Relaxed point defects in AlGeTe (R-3m)

Each is one defect in a periodic cell, named by the atoms that it adds and removes. Nearby atoms may have rearranged, and its site needn't be the most stable one. Unless it was free, the lattice is the bulk crystal's, which may come from another functional.

One interstitial Ge atom (Al16Ge17Te16, charge -3, atomic moments summing to 0.4 μB), loosely relaxed in r2SCAN+rVV10:
49
Lattice="2.0277 -10.536 0 -10.1383 -3.512 0 0 -4.6827 -11.8424" pbc="T T T"
Te -7.789 -16.034 -10.814
Te -2.155 -12.817 -10.424
Te -2.039 -5.913 -10.19
Te 0.059 -9.327 -10.098
Te -4.146 -16.387 -10.01
Te -8.184 -9.255 -9.955
Te -6.028 -12.787 -9.789
Te -3.963 -9.345 -9.761
Al -8.5 -6.795 -8.88
Al -8.113 -14.163 -8.839
Al -3.828 -14.068 -8.792
Al -0.063 -7.011 -8.814
Al -4.08 -6.918 -8.827
Al -6.061 -10.383 -8.733
Al -0.913 -14.473 -8.593
Al -0.925 -11.319 -8.604
Ge 1.106 -13.054 -8.357
Ge -1.971 -10.572 -6.434
Ge -8.196 -6.955 -6.416
Ge -8.158 -13.961 -6.335
Ge -4.074 -14.037 -6.319
Ge -6.128 -10.45 -6.281
Ge -0.05 -6.972 -6.345
Ge -4.094 -6.93 -6.344
Ge -2.208 -3.482 -6.077
Ge -4.042 -11.666 -5.582
Ge -2.065 -8.21 -5.596
Ge -6.137 -15.18 -5.518
Ge -8.148 -11.627 -5.475
Ge -6.134 -8.095 -5.523
Ge -0.052 -4.632 -5.517
Ge 0.006 -11.641 -5.346
Ge -4.189 -4.695 -5.287
Al -4.035 -11.661 -3.132
Al -2.068 -8.201 -3.124
Al -6.125 -8.075 -3.07
Al -8.124 -4.692 -3.062
Al -0.046 -4.608 -3.078
Al -8.165 -11.621 -3.043
Al 0.002 -11.669 -2.932
Al -4.153 -4.671 -2.868
Te -6.075 -12.837 -1.894
Te -8.142 -9.263 -1.813
Te -4.107 -9.333 -1.827
Te -0.039 -9.284 -1.753
Te -2.043 -5.859 -1.8
Te -4.102 -2.279 -1.713
Te 0.002 -2.313 -1.701
Te -6.173 -5.836 -1.604

Ge in place of one Te atom (Al16Ge17Te15, charge -2), relaxed in r2SCAN+rVV10:
48
Lattice="2.0277 -10.536 0 -10.1383 -3.512 0 0 -4.6827 -11.8424" pbc="T T T"
Ge -0.022 -9.336 -10.281
Te -8.131 -16.354 -9.99
Te -4.08 -16.372 -9.991
Te -6.116 -12.878 -9.984
Te -2.048 -12.853 -9.984
Te -8.143 -9.353 -9.988
Te -4.048 -9.368 -9.99
Te -2.024 -5.853 -9.994
Al -8.42 -13.864 -8.898
Al -1.738 -10.37 -8.892
Al 0 -7.337 -8.885
Al -4.069 -14.012 -8.763
Al -0.01 -14.049 -8.791
Al -6.089 -10.522 -8.795
Al -8.153 -7.022 -8.768
Al -4.049 -7.027 -8.792
Ge -8.136 -14.05 -6.424
Ge -2.019 -10.553 -6.412
Ge -0.004 -7.03 -6.404
Ge -4.062 -14.067 -6.306
Ge -6.1 -10.558 -6.332
Ge -8.119 -7.029 -6.309
Ge -4.047 -7.045 -6.329
Ge -2.023 -3.511 -6.326
Ge -6.121 -15.213 -5.522
Ge -8.132 -11.734 -5.52
Ge -4.039 -11.711 -5.529
Ge 0.004 -11.704 -5.511
Ge -6.077 -8.215 -5.506
Ge -2 -8.229 -5.525
Ge -4.041 -4.704 -5.502
Ge -0.001 -4.714 -5.498
Al -8.114 -11.737 -3.069
Al -4.046 -11.738 -3.076
Al 0.015 -11.737 -3.059
Al -6.086 -8.235 -3.054
Al -2.021 -8.228 -3.074
Al -8.138 -4.711 -3.065
Al -4.044 -4.728 -3.05
Al 0 -4.72 -3.035
Te -6.075 -12.906 -1.792
Te -8.098 -9.41 -1.77
Te -4.045 -9.404 -1.789
Te 0.008 -9.399 -1.777
Te -6.089 -5.886 -1.798
Te -2.024 -5.904 -1.766
Te -4.047 -2.379 -1.791
Te 0.006 -2.377 -1.754

Te in place of one Al atom (Al15Ge16Te17, charge -1), relaxed in r2SCAN+rVV10:
48
Lattice="2.0277 -10.536 0 -10.1383 -3.512 0 0 -4.6827 -11.8424" pbc="T T T"
Te -8.087 -16.359 -10.069
Te -4.061 -16.375 -10.058
Te -6.077 -12.845 -10.062
Te -2.079 -12.837 -10.122
Te -0.013 -9.344 -10.081
Te -2.039 -5.853 -10.065
Te -8.102 -9.347 -10.029
Te -4.063 -9.338 -10.029
Al -0.039 -13.996 -8.923
Al -8.113 -14.008 -8.803
Al -4.05 -14.033 -8.799
Al -6.07 -10.528 -8.761
Al -2.019 -10.524 -8.787
Al -8.109 -7.009 -8.771
Al -4.067 -7 -8.768
Al 0 -7.015 -8.789
Ge -2.118 -3.446 -6.505
Ge -4.037 -14.057 -6.344
Ge -8.125 -14.012 -6.342
Ge -6.075 -10.536 -6.311
Ge -2.021 -10.536 -6.324
Ge 0.005 -7.059 -6.331
Ge -8.07 -7.015 -6.314
Ge -4.07 -7.016 -6.316
Ge -0.072 -4.643 -5.794
Ge -6.089 -15.198 -5.544
Ge -4.034 -11.729 -5.509
Ge 0.017 -11.72 -5.509
Ge -2.036 -8.193 -5.502
Ge -4.018 -4.672 -5.517
Ge -8.086 -11.692 -5.438
Ge -6.066 -8.217 -5.435
Te -0.717 -4.414 -3.217
Al -4.002 -11.794 -3.051
Al -8.038 -4.674 -3.098
Al 0.095 -11.774 -3.028
Al -8.052 -11.61 -2.953
Al -6.121 -8.28 -2.955
Al -2.038 -8.287 -3.04
Al -3.787 -4.715 -3.049
Te 0.034 -9.382 -1.856
Te -6.012 -5.838 -1.936
Te -6.012 -12.917 -1.807
Te -4.024 -9.494 -1.814
Te -3.972 -2.387 -1.772
Te -7.978 -9.424 -1.599
Te 0.156 -2.047 -1.632
Te -2.322 -6.255 -1.47

Te in place of one Ge atom (Al16Ge15Te17, charge -4), loosely relaxed in r2SCAN+rVV10:
48
Lattice="2.0277 -10.536 0 -10.1383 -3.512 0 0 -4.6827 -11.8424" pbc="T T T"
Te -3.991 -16.353 -10.224
Te -2.1 -12.841 -10.159
Te 0.014 -9.364 -10.211
Te -8.054 -16.401 -10.145
Te -6.066 -12.853 -10.102
Te -2.028 -5.867 -10.084
Te -8.074 -9.329 -10.018
Te -4.069 -9.32 -10.05
Al -8.099 -14.071 -8.865
Al -0.035 -13.997 -8.936
Al -4.049 -14.083 -8.823
Al -6.08 -10.524 -8.774
Al -2.011 -10.52 -8.84
Al -4.067 -6.962 -8.788
Al 0.017 -7.031 -8.722
Al -8.003 -6.95 -8.738
Ge -2.016 -3.507 -6.567
Ge -4.15 -14.089 -6.355
Ge -8.12 -14.041 -6.39
Ge -2.033 -10.457 -6.368
Ge -8.416 -7.179 -6.356
Ge -6.103 -10.521 -6.336
Ge -4.096 -7.019 -6.341
Ge -0.007 -6.73 -6.305
Ge -0.038 -11.723 -5.682
Ge -4.063 -4.621 -5.72
Ge -6.156 -15.35 -5.596
Ge -8.194 -11.674 -5.642
Ge -4.045 -11.721 -5.631
Ge -6.203 -8.135 -5.646
Ge -1.972 -8.094 -5.604
Te -0.718 -4.206 -4.079
Al 0.316 -12.248 -3.257
Al -3.412 -4.653 -3.324
Al -3.958 -11.794 -3.193
Al -8.14 -11.731 -3.168
Al -6.132 -8.172 -3.181
Al -1.966 -8.209 -3.125
Al -8.136 -4.793 -3.106
Te -5.951 -5.821 -2.067
Te -6.019 -12.902 -1.959
Te 0.041 -9.533 -2.031
Te -4.049 -9.439 -1.992
Te -3.941 -2.412 -1.913
Te -7.925 -9.501 -1.673
Al -0.121 -4.662 -1.613
Te -2.366 -6.203 -1.381
Te 0.13 -1.964 -1.268
